Relaxed structures from a DFT study of these cases:
- a 2-atom Ir cluster on monolayer WS2
- a single Ir adatom on monolayer WS2
- a 3-atom Ir cluster on monolayer WS2
- a 4-atom Ir cluster on monolayer WS2
- a 5-atom Ir cluster on monolayer WS2
- a 6-atom Ir cluster on monolayer WS2

They can include metastable forms and reference structures, such as a clean host or a free molecule. Learned potentials proposed many of the starting structures, and made any amorphous part.

A slab (Ir3S32W16, net moment 1 μB), relaxed in rev-vdW-DF2:
51
Lattice="12.6932 0 0 6.3466 10.9926 0 0 0 21.6218" pbc="T T F"
S 1.582 0.913 1.981
S 4.76 0.922 2.017
S 7.94 0.917 1.978
S 11.109 0.919 1.984
S 3.179 3.661 2.017
S 6.342 3.662 2.019
S 9.521 3.665 1.99
S 12.688 3.667 1.986
S 4.764 6.418 1.978
S 7.935 6.413 1.99
S 11.104 6.411 1.995
S 14.273 6.415 1.981
S 6.351 9.161 1.984
S 9.519 9.155 1.986
S 12.692 9.154 1.981
S 15.866 9.16 1.98
W 4.761 2.749 3.598
W 7.948 2.736 3.566
W 14.262 2.738 3.562
W 11.107 2.75 3.565
W 6.343 5.515 3.566
W 9.517 5.495 3.57
W 12.695 5.496 3.566
W 15.866 5.522 3.556
W 7.935 8.244 3.565
W 11.107 8.246 3.566
W 14.278 8.243 3.559
W 17.454 8.25 3.558
W 9.502 10.982 3.562
W 12.715 10.98 3.556
W 15.871 10.991 3.557
W 19.037 10.991 3.56
S 1.576 0.91 5.143
S 4.767 0.862 5.147
S 7.946 0.903 5.141
S 11.106 0.913 5.137
S 3.13 3.698 5.147
S 9.525 3.663 5.147
S 12.689 3.665 5.146
S 4.755 6.43 5.141
S 7.935 6.417 5.147
S 11.108 6.413 5.141
S 14.278 6.419 5.14
S 6.343 9.162 5.137
S 9.518 9.157 5.146
S 12.698 9.156 5.14
S 15.869 9.162 5.133
S 6.38 3.683 5.157
Ir 4.748 1.302 7.283
Ir 5.902 3.407 7.308
Ir 3.502 3.461 7.283

A slab (Ir3S32W16, net moment 3 μB), relaxed in PBEsol:
51
Lattice="12.5852 0 0 6.2926 10.8991 0 0 0 21.4378" pbc="T T F"
S 7.856 0.869 1.926
S 11.024 0.901 1.941
S 12.596 3.639 1.946
S 9.468 3.661 1.926
S 15.732 9.07 1.946
S 1.582 0.895 1.968
S 4.704 0.907 1.993
S 3.144 3.633 1.976
S 6.283 3.639 1.965
S 4.718 6.36 1.976
S 7.86 6.372 1.993
S 11.003 6.372 1.978
S 14.157 6.358 1.96
S 6.308 9.081 1.968
S 9.43 9.088 1.997
S 12.568 9.083 1.978
W -0.001 0 3.53
W 6.292 0.002 3.546
W 4.699 2.714 3.533
W 7.929 2.688 3.472
W 11.021 2.725 3.504
W 14.144 2.711 3.526
W 9.437 5.449 3.546
W 12.584 5.449 3.527
W 6.292 5.473 3.533
W 15.724 5.454 3.539
W 14.158 8.176 3.527
W 17.309 8.193 3.526
W 15.735 10.891 3.504
W 3.136 0.006 3.565
W 7.855 8.18 3.565
W 11.006 8.178 3.557
S 6.404 3.569 4.969
S 1.552 0.914 5.115
S 7.892 0.902 5.077
S 11.005 0.912 5.077
S 9.457 3.614 5.077
S 12.574 3.628 5.089
S 11.02 6.349 5.109
S 14.143 6.367 5.098
S 6.277 9.098 5.115
S 9.435 9.085 5.134
S 12.597 9.079 5.109
S 15.73 9.095 5.089
S 4.726 0.869 5.202
S 3.061 3.66 5.155
S 4.654 6.418 5.155
S 7.903 6.371 5.202
Ir 4.866 2.902 6.393
Ir 6.212 5.234 6.393
Ir 5.483 4.1 8.393

A slab (Ir3S32W16, net moment 3 μB), relaxed in rev-vdW-DF2:
51
Lattice="12.6932 0 0 6.3466 10.9926 0 0 0 21.6218" pbc="T T F"
S 1.594 0.904 1.988
S 4.746 0.914 2.015
S 7.926 0.879 1.95
S 11.117 0.91 1.965
S 3.171 3.663 1.998
S 6.338 3.669 1.987
S 9.548 3.689 1.95
S 12.702 3.67 1.97
S 4.759 6.415 1.998
S 7.928 6.425 2.015
S 11.098 6.425 1.999
S 14.279 6.413 1.983
S 6.361 9.16 1.988
S 9.511 9.165 2.016
S 12.678 9.161 1.999
S 15.866 9.15 1.97
W 7.996 2.712 3.505
W 11.115 2.749 3.537
W 15.87 10.985 3.537
W 3.162 0.005 3.592
W 6.347 0.001 3.576
W 12.692 0.001 3.56
W 4.739 2.737 3.563
W 14.265 2.735 3.556
W 6.346 5.52 3.563
W 9.519 5.495 3.576
W 12.692 5.496 3.559
W 15.86 5.5 3.569
W 11.101 8.248 3.586
W 14.28 8.246 3.559
W 7.923 8.252 3.592
W 17.457 8.264 3.556
S 6.453 3.603 5.008
S 7.958 0.91 5.119
S 11.101 0.919 5.119
S 9.537 3.646 5.119
S 12.683 3.659 5.129
S 11.115 6.405 5.148
S 14.266 6.42 5.138
S 12.704 9.157 5.148
S 15.866 9.172 5.129
S 1.567 0.921 5.152
S 4.766 0.874 5.237
S 3.091 3.69 5.191
S 7.973 6.428 5.237
S 4.697 6.471 5.191
S 6.332 9.175 5.152
S 9.515 9.163 5.17
Ir 4.916 2.924 6.462
Ir 6.272 5.274 6.461
Ir 5.563 4.117 8.473

A slab (Ir4S32W16, net moment 2 μB), relaxed in r2SCAN+rVV10:
52
Lattice="12.6804 0 0 6.3402 10.9816 0 0 0 21.6" pbc="T T F"
S 11.075 6.413 1.947
S 9.506 9.13 1.947
S 1.581 0.921 2.019
S 4.789 0.943 1.983
S 7.941 0.921 2.013
S 11.086 0.91 2.017
S 6.327 3.657 2.028
S 9.488 3.656 1.994
S 12.684 3.654 2.019
S 4.746 6.396 2.028
S 7.902 6.393 1.999
S 14.306 6.421 1.983
S 6.325 9.134 1.994
S 12.7 9.163 1.981
S 15.863 9.162 2.013
S 3.162 3.656 2.052
W 9.507 5.493 3.545
W 12.677 5.553 3.5
W 7.926 8.232 3.545
W 11.093 8.235 3.517
W 9.562 10.947 3.5
W 6.351 0.003 3.557
W 9.514 0.002 3.586
W 1.588 2.747 3.603
W 4.747 2.737 3.594
W 7.919 2.746 3.579
W 11.061 2.741 3.561
W 6.331 5.485 3.585
W 15.84 5.488 3.594
W 4.753 8.23 3.579
W 14.273 8.244 3.557
W 19 10.954 3.561
S 1.649 0.807 5.051
S 4.761 0.886 5.12
S 7.925 0.911 5.142
S 9.502 3.678 5.128
S 12.618 3.77 5.05
S 7.936 6.412 5.118
S 11.097 6.426 5.088
S 14.244 6.425 5.12
S 6.351 9.135 5.128
S 9.529 9.142 5.088
S 12.673 9.147 5.102
S 15.847 9.153 5.142
S 11.143 0.943 5.203
S 3.149 3.649 5.234
S 6.337 3.657 5.151
S 4.751 6.405 5.151
Ir 1.653 0.89 7.189
Ir 12.012 1.444 7.208
Ir 12.693 3.733 7.189
Ir 2.33 3.175 7.275

A slab (Ir4S32W16, net moment 4 μB), relaxed in r2SCAN+rVV10:
52
Lattice="12.6804 0 0 6.3402 10.9816 0 0 0 21.6" pbc="T T F"
S 1.583 0.911 1.999
S 4.758 0.911 1.999
S 7.928 0.917 2.008
S 11.093 0.917 2.008
S 6.339 3.642 1.988
S 12.682 3.643 1.987
S 3.17 3.653 1.99
S 9.51 3.667 2.044
S 4.747 6.412 1.979
S 7.924 6.403 2.014
S 11.095 6.403 2.014
S 14.273 6.412 1.979
S 6.331 9.163 1.991
S 9.51 9.161 2.003
S 12.689 9.163 1.99
S 15.851 9.162 2.001
W 6.311 5.472 3.538
W 12.709 5.472 3.539
W 15.85 5.493 3.546
W 3.171 0.007 3.565
W 6.343 0.001 3.567
W 9.511 0.005 3.574
W 12.678 0 3.567
W 1.588 2.741 3.559
W 4.752 2.741 3.559
W 7.907 2.739 3.577
W 11.115 2.739 3.575
W 9.51 5.502 3.589
W 14.266 8.238 3.556
W 17.435 8.238 3.556
W 7.914 8.256 3.553
W 11.107 8.255 3.552
S 1.588 0.916 5.13
S 4.753 0.916 5.131
S 7.922 0.911 5.14
S 11.1 0.911 5.14
S 3.17 3.663 5.116
S 6.319 3.661 5.129
S 12.701 3.661 5.129
S 4.746 6.402 5.113
S 7.849 6.42 5.106
S 11.167 6.42 5.104
S 14.274 6.402 5.114
S 9.51 9.141 5.148
S 15.851 9.146 5.123
S 6.334 9.152 5.127
S 12.687 9.152 5.127
S 9.513 3.638 5.152
Ir 9.515 4.129 7.248
Ir 9.502 8.482 7.244
Ir 8.282 6.277 7.257
Ir 10.719 6.285 7.252

A slab (Ir4S32W16), relaxed in r2SCAN+rVV10:
52
Lattice="12.6804 0 0 6.3402 10.9816 0 0 0 21.6" pbc="T T F"
S 1.601 0.912 2.03
S 4.736 0.871 1.974
S 7.944 0.891 1.951
S 11.122 0.919 2.004
S 3.131 3.678 1.972
S 6.355 3.674 1.961
S 9.539 3.686 1.985
S 12.681 3.663 2.009
S 4.776 6.42 1.99
S 7.924 6.422 2.044
S 11.073 6.407 2.027
S 14.241 6.413 1.975
S 12.661 9.12 1.987
S 15.858 9.149 1.977
S 6.372 9.166 2.022
S 9.489 9.151 2.052
W 4.735 2.737 3.472
W 7.955 2.719 3.511
W 6.328 5.485 3.545
W 15.84 5.512 3.525
W 14.264 8.233 3.546
W 17.444 8.261 3.55
W 12.694 10.965 3.518
W 15.86 10.976 3.542
W 0.012 0.011 3.59
W 3.175 0.006 3.606
W 11.098 2.751 3.568
W 14.264 2.755 3.579
W 9.499 5.474 3.596
W 12.676 5.493 3.567
W 7.901 8.242 3.62
W 11.088 8.234 3.589
S 6.351 3.493 5.05
S 7.922 0.907 5.091
S 11.087 0.919 5.126
S 4.842 0.956 5.111
S 9.496 3.632 5.128
S 3.206 3.706 5.132
S 12.681 3.667 5.138
S 11.098 6.399 5.145
S 14.267 6.41 5.112
S 12.694 9.16 5.115
S 15.845 9.16 5.109
S 1.593 0.938 5.16
S 7.906 6.374 5.202
S 4.657 6.475 5.167
S 6.316 9.167 5.16
S 9.515 9.155 5.166
Ir 6.152 5.239 6.381
Ir 5.797 2.283 6.873
Ir 4.091 3.986 7.188
Ir 6.169 4.066 8.556

A slab (Ir4S32W16), relaxed in r2SCAN+rVV10:
52
Lattice="12.6804 0 0 6.3402 10.9816 0 0 0 21.6" pbc="T T F"
S 1.583 0.903 2.002
S 4.751 0.913 2.002
S 7.929 0.912 2.002
S 11.097 0.901 2.001
S 12.682 3.644 1.996
S 3.176 3.655 1.989
S 6.34 3.665 2.002
S 9.504 3.658 1.988
S 4.765 6.414 2.001
S 7.916 6.414 2.001
S 11.081 6.414 1.997
S 14.278 6.414 1.997
S 6.34 9.151 2.015
S 9.498 9.156 2.001
S 12.68 9.159 1.989
S 15.862 9.156 2.002
W 12.68 5.491 3.535
W 0 0.001 3.575
W 6.34 0 3.561
W 1.596 2.737 3.555
W 4.755 2.746 3.562
W 7.926 2.746 3.561
W 11.085 2.737 3.552
W 3.183 5.485 3.553
W 6.341 5.494 3.569
W 9.497 5.486 3.554
W 4.755 8.236 3.575
W 7.926 8.236 3.575
W 11.093 8.25 3.554
W 14.268 8.25 3.554
W 9.508 10.98 3.57
W 15.853 10.98 3.57
S 1.587 0.921 5.135
S 4.758 0.916 5.127
S 7.922 0.917 5.127
S 11.094 0.922 5.134
S 3.171 3.661 5.124
S 6.341 3.658 5.126
S 9.511 3.659 5.123
S 12.679 3.656 5.112
S 4.751 6.4 5.134
S 7.929 6.401 5.134
S 11.092 6.409 5.112
S 14.269 6.407 5.111
S 9.517 9.15 5.135
S 15.844 9.15 5.134
S 6.34 9.151 5.138
S 12.68 9.152 5.124
Ir 12.681 4.074 7.302
Ir 11.454 6.199 7.302
Ir 13.907 6.199 7.301
Ir 12.681 5.491 9.329

A slab (Ir4S32W16, net moment 2 μB), relaxed in PBEsol:
52
Lattice="12.5852 0 0 6.2926 10.8991 0 0 0 21.4378" pbc="T T F"
S 4.707 6.371 1.938
S 14.171 6.371 1.938
S 1.569 0.902 1.973
S 4.723 0.902 1.973
S 7.867 0.91 1.985
S 11.011 0.91 1.986
S 3.146 3.623 1.956
S 6.294 3.607 1.952
S 9.439 3.625 2.006
S 12.584 3.607 1.952
S 7.863 6.36 1.973
S 11.015 6.36 1.973
S 6.286 9.097 1.965
S 9.439 9.093 1.992
S 12.592 9.097 1.965
S 15.732 9.097 1.973
W 3.146 0.018 3.546
W 6.295 0 3.548
W 12.583 0 3.548
W 1.574 2.72 3.532
W 4.718 2.72 3.532
W 6.258 5.428 3.495
W 9.439 5.449 3.54
W 12.62 5.428 3.495
W 15.731 5.454 3.511
W 4.72 8.176 3.529
W 7.846 8.188 3.538
W 11.032 8.188 3.538
W 14.158 8.176 3.529
W 9.439 0.005 3.554
W 7.85 2.722 3.555
W 11.027 2.723 3.556
S 1.574 0.917 5.114
S 4.719 0.917 5.114
S 7.862 0.907 5.123
S 11.015 0.907 5.123
S 3.146 3.641 5.09
S 6.271 3.642 5.103
S 12.607 3.642 5.103
S 4.714 6.349 5.084
S 14.165 6.349 5.084
S 7.8 6.353 5.053
S 11.077 6.353 5.053
S 6.282 9.081 5.114
S 9.439 9.087 5.138
S 12.596 9.081 5.113
S 15.732 9.073 5.102
S 9.438 3.625 5.153
Ir 9.44 4.192 7.241
Ir 8.218 6.345 7.159
Ir 10.652 6.349 7.159
Ir 9.435 8.522 7.223

A slab (Ir4S32W16, net moment 4 μB), relaxed in rev-vdW-DF2:
52
Lattice="12.6932 0 0 6.3466 10.9926 0 0 0 21.6218" pbc="T T F"
S 1.584 0.912 1.988
S 4.763 0.912 1.988
S 7.936 0.918 1.998
S 11.105 0.917 1.998
S 6.346 3.646 1.977
S 12.695 3.647 1.976
S 3.173 3.658 1.98
S 9.52 3.672 2.037
S 4.752 6.419 1.969
S 7.934 6.409 2.008
S 11.105 6.409 2.008
S 14.287 6.419 1.969
S 6.339 9.171 1.982
S 9.52 9.169 1.995
S 12.701 9.172 1.982
S 15.867 9.171 1.992
W 6.317 5.477 3.541
W 12.723 5.477 3.542
W 15.866 5.498 3.549
W 3.174 0.01 3.566
W 6.349 0.001 3.57
W 9.52 0.005 3.577
W 12.691 0 3.57
W 1.59 2.744 3.561
W 4.757 2.744 3.561
W 7.914 2.741 3.579
W 11.126 2.741 3.578
W 9.519 5.508 3.598
W 4.76 8.245 3.56
W 14.28 8.245 3.56
W 7.921 8.263 3.559
W 11.119 8.263 3.559
S 1.59 0.918 5.145
S 4.758 0.918 5.145
S 3.173 3.667 5.131
S 6.325 3.664 5.144
S 12.715 3.663 5.144
S 4.751 6.408 5.13
S 7.856 6.426 5.125
S 11.181 6.426 5.124
S 14.289 6.408 5.13
S 6.339 9.162 5.144
S 12.701 9.162 5.144
S 15.867 9.155 5.139
S 7.929 0.911 5.155
S 11.111 0.911 5.155
S 9.521 3.638 5.169
S 9.52 9.154 5.164
Ir 9.524 4.138 7.285
Ir 8.286 6.297 7.3
Ir 10.741 6.303 7.298
Ir 9.514 8.504 7.272

A slab (Ir4S32W16), relaxed in PBEsol:
52
Lattice="12.5852 0 0 6.2926 10.8991 0 0 0 21.4378" pbc="T T F"
S 4.697 0.861 1.942
S 7.884 0.879 1.913
S 3.101 3.65 1.933
S 6.309 3.653 1.928
S 9.473 3.663 1.948
S 14.132 6.365 1.94
S 15.741 9.078 1.948
S 1.589 0.9 2.002
S 11.041 0.909 1.974
S 12.587 3.635 1.974
S 4.743 6.373 1.96
S 7.864 6.378 2.016
S 10.988 6.361 1.995
S 12.563 9.048 1.955
S 6.326 9.096 1.997
S 9.415 9.085 2.027
W 4.697 2.72 3.438
W 7.899 2.698 3.472
W 11.015 2.729 3.539
W 6.282 5.447 3.523
W 12.582 5.451 3.537
W 15.721 5.469 3.493
W 14.157 8.171 3.518
W 17.314 8.197 3.529
W 12.599 10.883 3.488
W 15.739 10.894 3.515
W 0.011 0.01 3.569
W 3.153 0.01 3.587
W 14.157 2.734 3.55
W 9.428 5.432 3.569
W 7.841 8.181 3.602
W 11.005 8.172 3.565
S 6.309 3.458 5.015
S 1.58 0.934 5.141
S 7.852 0.909 5.068
S 10.998 0.914 5.105
S 4.816 0.959 5.091
S 9.422 3.6 5.102
S 12.585 3.64 5.113
S 3.183 3.679 5.107
S 11.018 6.348 5.122
S 14.163 6.359 5.087
S 6.265 9.098 5.145
S 9.445 9.088 5.149
S 12.602 9.092 5.091
S 15.724 9.091 5.088
S 7.853 6.326 5.185
S 4.611 6.419 5.152
Ir 6.12 5.202 6.353
Ir 5.753 2.266 6.837
Ir 4.048 3.968 7.149
Ir 6.116 4.037 8.528

A slab (Ir4S32W16), relaxed in rev-vdW-DF2:
52
Lattice="12.6932 0 0 6.3466 10.9926 0 0 0 21.6218" pbc="T T F"
S 7.952 0.89 1.938
S 1.603 0.911 2.021
S 4.74 0.873 1.966
S 11.134 0.919 1.994
S 3.133 3.68 1.96
S 6.361 3.68 1.954
S 9.55 3.691 1.973
S 12.694 3.667 1.997
S 4.783 6.426 1.982
S 7.931 6.429 2.037
S 11.083 6.415 2.018
S 14.254 6.42 1.964
S 12.673 9.128 1.978
S 6.379 9.174 2.014
S 9.498 9.161 2.044
S 15.874 9.156 1.968
W 4.738 2.742 3.476
W 7.966 2.72 3.51
W 15.856 5.517 3.526
W 14.279 8.242 3.549
W 12.708 10.977 3.521
W 15.876 10.987 3.544
W 0.012 0.01 3.594
W 3.178 0.008 3.612
W 11.109 2.753 3.57
W 14.277 2.757 3.58
W 6.336 5.493 3.555
W 9.508 5.479 3.6
W 12.689 5.498 3.569
W 11.1 8.243 3.594
W 7.909 8.251 3.626
W 17.462 8.269 3.555
S 7.928 0.91 5.107
S 11.097 0.92 5.142
S 4.849 0.959 5.13
S 6.361 3.492 5.06
S 9.505 3.633 5.144
S 3.208 3.711 5.147
S 14.282 6.415 5.127
S 12.708 9.17 5.132
S 15.861 9.169 5.126
S 1.594 0.94 5.178
S 12.694 3.67 5.153
S 7.92 6.384 5.222
S 11.111 6.404 5.161
S 4.654 6.48 5.188
S 6.322 9.177 5.179
S 9.524 9.166 5.185
Ir 6.166 5.248 6.413
Ir 5.796 2.286 6.909
Ir 4.08 4 7.22
Ir 6.172 4.076 8.602

A slab (Ir5S32W16, net moment 5 μB), relaxed in r2SCAN+rVV10:
53
Lattice="12.6804 0 0 6.3402 10.9816 0 0 0 21.6" pbc="T T F"
S 1.605 0.905 1.986
S 4.755 0.92 1.988
S 7.897 0.93 1.968
S 11.097 0.916 1.988
S 3.198 3.676 1.977
S 6.347 3.677 2.016
S 9.497 3.681 2.025
S 12.682 3.683 1.987
S 4.773 6.404 2.016
S 7.931 6.409 2.045
S 11.075 6.407 2.014
S 14.27 6.404 1.988
S 6.351 9.13 2.027
S 9.501 9.133 2.014
S 12.665 9.142 1.991
S 15.85 9.119 1.968
W 6.333 -0.001 3.546
W 1.607 2.757 3.516
W 11.096 2.769 3.544
W 14.261 8.23 3.547
W 6.362 10.973 3.545
W 15.801 10.953 3.501
W 4.76 2.748 3.561
W 7.919 2.736 3.573
W 3.175 5.493 3.561
W 6.345 5.493 3.597
W 9.513 5.494 3.607
W 12.681 5.513 3.557
W 7.93 8.237 3.607
W 11.094 8.235 3.576
W 17.423 8.235 3.573
W 9.53 10.971 3.557
S 11.035 0.882 5.009
S 1.617 0.947 5.102
S 4.763 0.913 5.122
S 7.917 0.891 5.11
S 6.337 3.649 5.143
S 3.168 3.659 5.112
S 12.723 3.672 5.102
S 4.744 6.408 5.143
S 14.268 6.413 5.122
S 12.685 9.154 5.119
S 15.825 9.156 5.11
S 9.51 3.631 5.18
S 7.924 6.405 5.174
S 11.113 6.415 5.151
S 6.316 9.165 5.179
S 9.527 9.162 5.151
Ir 11.194 0.96 7.149
Ir 1.055 0.932 7.21
Ir 12.427 3.187 7.206
Ir 9.983 3.177 7.258
Ir 6.171 9.796 7.258

A slab (Ir5S32W16, net moment 3 μB), relaxed in r2SCAN+rVV10:
53
Lattice="12.6804 0 0 6.3402 10.9816 0 0 0 21.6" pbc="T T F"
S 4.76 0.887 1.937
S 9.537 9.161 1.937
S 1.556 0.932 1.988
S 7.945 0.885 1.986
S 11.077 0.937 2.036
S 3.126 3.693 1.987
S 6.34 3.655 1.98
S 9.528 3.65 2.019
S 12.652 3.666 2.036
S 7.93 6.409 1.98
S 11.131 6.404 1.986
S 14.283 6.402 2.044
S 12.713 9.133 1.998
S 15.863 9.138 2.045
S 6.29 9.173 1.988
S 4.75 6.409 2.051
W 3.171 0 3.513
W 4.709 2.71 3.486
W 7.928 2.716 3.537
W 9.537 5.503 3.537
W 11.101 8.239 3.539
W 7.933 8.294 3.486
W 12.68 10.976 3.539
W 12.668 0.009 3.569
W 11.079 2.755 3.624
W 14.252 2.751 3.569
W 3.183 5.481 3.612
W 6.348 5.486 3.561
W 12.684 5.496 3.592
W 4.77 8.23 3.613
W 14.275 8.231 3.598
W 15.848 10.976 3.592
S 6.275 3.549 5.035
S 7.989 6.518 5.035
S 1.597 0.908 5.109
S 4.739 0.909 5.079
S 7.905 0.912 5.125
S 3.181 3.622 5.124
S 11.088 6.425 5.125
S 6.379 9.161 5.124
S 9.508 9.169 5.079
S 12.664 9.161 5.122
S 11.092 0.911 5.163
S 9.431 3.707 5.188
S 12.683 3.665 5.163
S 4.83 6.363 5.219
S 14.272 6.402 5.167
S 15.856 9.148 5.167
Ir 6.323 3.609 7.206
Ir 7.962 6.446 7.206
Ir 8.664 4.149 7.317
Ir 5.62 5.907 7.333
Ir 7.15 5.023 9.17

A slab (Ir5S32W16, net moment 3 μB), relaxed in PBEsol:
53
Lattice="12.5852 0 0 6.2926 10.8991 0 0 0 21.4378" pbc="T T F"
S 7.835 0.925 1.93
S 3.179 3.652 1.938
S 15.731 9.047 1.93
S 1.593 0.899 1.954
S 4.717 0.913 1.953
S 11.016 0.91 1.952
S 6.301 3.652 1.983
S 9.428 3.657 2.006
S 12.587 3.655 1.954
S 4.74 6.355 1.982
S 7.874 6.362 2.021
S 10.986 6.357 1.988
S 14.161 6.353 1.953
S 6.307 9.062 2.006
S 9.425 9.06 1.989
S 12.564 9.07 1.958
W 0.02 0 3.519
W 1.604 2.743 3.487
W 4.723 2.729 3.529
W 7.856 2.712 3.546
W 11.022 2.743 3.519
W 3.152 5.45 3.529
W 12.585 5.469 3.53
W 14.153 8.169 3.515
W 17.289 8.172 3.546
W 9.456 10.89 3.53
W 12.578 10.897 3.515
W 15.683 10.871 3.464
W 6.296 5.452 3.573
W 9.441 5.454 3.593
W 7.871 8.174 3.593
W 11.009 8.172 3.553
S 10.953 0.874 4.975
S 4.728 0.907 5.095
S 7.86 0.88 5.083
S 1.609 0.952 5.086
S 3.145 3.633 5.088
S 6.287 3.618 5.118
S 12.641 3.642 5.085
S 4.703 6.36 5.118
S 11.034 6.366 5.134
S 14.162 6.366 5.095
S 9.457 9.097 5.134
S 12.593 9.087 5.094
S 15.704 9.092 5.083
S 9.431 3.596 5.164
S 7.86 6.355 5.159
S 6.256 9.093 5.164
Ir 11.116 0.968 7.122
Ir 1.042 0.977 7.183
Ir 9.9 3.146 7.218
Ir 12.384 3.137 7.183
Ir 6.097 9.723 7.219

A slab (Ir5S32W16, net moment 3 μB), relaxed in rev-vdW-DF2:
53
Lattice="12.6932 0 0 6.3466 10.9926 0 0 0 21.6218" pbc="T T F"
S 1.606 0.909 1.976
S 4.758 0.92 1.976
S 7.903 0.931 1.953
S 11.109 0.917 1.971
S 3.206 3.683 1.961
S 6.355 3.683 2.006
S 9.509 3.686 2.029
S 12.697 3.685 1.976
S 4.78 6.41 2.006
S 7.94 6.416 2.042
S 11.082 6.412 2.009
S 14.283 6.409 1.975
S 6.36 9.141 2.029
S 9.507 9.139 2.009
S 12.672 9.149 1.98
S 15.864 9.127 1.953
W 0.02 0.001 3.549
W 1.619 2.767 3.519
W 11.118 2.765 3.549
W 14.274 8.239 3.546
W 12.686 10.99 3.546
W 15.817 10.964 3.497
W 7.923 2.734 3.576
W 4.764 2.752 3.56
W 3.179 5.497 3.56
W 6.351 5.499 3.604
W 9.522 5.503 3.621
W 12.693 5.517 3.559
W 7.94 8.243 3.621
W 11.103 8.243 3.582
W 17.435 8.242 3.576
W 9.538 10.982 3.559
S 11.05 0.883 5.013
S 4.768 0.914 5.135
S 7.925 0.887 5.122
S 1.623 0.958 5.124
S 3.175 3.665 5.128
S 12.747 3.674 5.124
S 14.282 6.42 5.134
S 12.699 9.164 5.133
S 15.837 9.168 5.122
S 6.341 3.649 5.159
S 9.513 3.627 5.202
S 4.744 6.415 5.159
S 7.929 6.41 5.198
S 11.127 6.421 5.172
S 6.311 9.173 5.202
S 9.538 9.174 5.172
Ir 1.057 0.989 7.248
Ir 11.219 0.981 7.184
Ir 12.496 3.167 7.248
Ir 9.987 3.174 7.279
Ir 6.153 9.807 7.28

A slab (Ir5S32W16, net moment 3 μB), relaxed in PBEsol:
53
Lattice="12.5852 0 0 6.2926 10.8991 0 0 0 21.4378" pbc="T T F"
S 4.726 0.879 1.904
S 6.294 3.628 1.95
S 7.87 6.359 1.95
S 9.467 9.091 1.904
S 1.542 0.926 1.957
S 7.887 0.877 1.955
S 10.993 0.93 2.005
S 9.459 3.621 1.985
S 12.557 3.639 2.005
S 3.1 3.67 1.956
S 4.712 6.362 2.02
S 11.049 6.355 1.955
S 14.176 6.354 2.015
S 6.238 9.104 1.956
S 12.619 9.063 1.967
S 15.744 9.069 2.016
W 3.147 -0.001 3.484
W 12.574 0.008 3.543
W 4.673 2.691 3.456
W 7.87 2.696 3.51
W 14.146 2.731 3.543
W 6.3 5.445 3.535
W 9.466 5.461 3.51
W 7.872 8.231 3.456
W 11.016 8.177 3.511
W 12.585 10.894 3.511
W 10.996 2.734 3.598
W 3.159 5.44 3.589
W 12.588 5.454 3.567
W 4.734 8.168 3.589
W 14.167 8.169 3.574
W 15.729 10.894 3.567
S 6.228 3.522 5.012
S 7.93 6.469 5.012
S 1.588 0.899 5.085
S 4.703 0.905 5.056
S 7.842 0.909 5.103
S 11.011 0.903 5.14
S 3.161 3.593 5.102
S 12.59 3.637 5.14
S 11 6.378 5.103
S 14.162 6.354 5.145
S 6.335 9.09 5.102
S 9.434 9.098 5.056
S 12.566 9.094 5.099
S 15.736 9.081 5.146
S 9.361 3.678 5.165
S 4.794 6.315 5.2
Ir 6.273 3.566 7.178
Ir 7.914 6.408 7.178
Ir 8.612 4.111 7.277
Ir 5.574 5.864 7.296
Ir 7.102 4.982 9.133

A slab (Ir5S32W16, net moment 3 μB), relaxed in rev-vdW-DF2:
53
Lattice="12.6932 0 0 6.3466 10.9926 0 0 0 21.6218" pbc="T T F"
S 4.765 0.888 1.929
S 9.547 9.17 1.929
S 1.558 0.933 1.979
S 7.953 0.886 1.977
S 11.088 0.937 2.026
S 3.129 3.697 1.977
S 6.347 3.66 1.973
S 9.539 3.653 2.008
S 12.666 3.67 2.026
S 4.755 6.416 2.041
S 7.937 6.414 1.973
S 11.142 6.41 1.977
S 14.297 6.408 2.035
S 12.725 9.142 1.99
S 15.879 9.148 2.036
S 6.295 9.182 1.978
W 3.174 -0.001 3.517
W 4.713 2.714 3.489
W 7.937 2.719 3.542
W 9.547 5.508 3.541
W 11.111 8.247 3.543
W 7.94 8.302 3.489
W 12.693 10.988 3.543
W 12.681 0.009 3.572
W 11.091 2.757 3.626
W 14.266 2.754 3.572
W 3.186 5.486 3.616
W 6.353 5.492 3.568
W 12.696 5.501 3.595
W 4.775 8.239 3.617
W 14.289 8.239 3.602
W 15.864 10.988 3.596
S 1.599 0.909 5.125
S 4.744 0.911 5.096
S 7.913 0.914 5.142
S 3.185 3.626 5.141
S 6.283 3.554 5.051
S 11.098 6.431 5.142
S 7.997 6.523 5.051
S 6.386 9.17 5.141
S 9.516 9.177 5.096
S 12.677 9.17 5.139
S 11.105 0.911 5.179
S 9.444 3.708 5.204
S 12.696 3.668 5.179
S 4.83 6.371 5.237
S 14.285 6.409 5.183
S 15.872 9.158 5.183
Ir 6.326 3.601 7.242
Ir 7.978 6.461 7.242
Ir 8.685 4.146 7.346
Ir 5.617 5.917 7.364
Ir 7.16 5.027 9.213
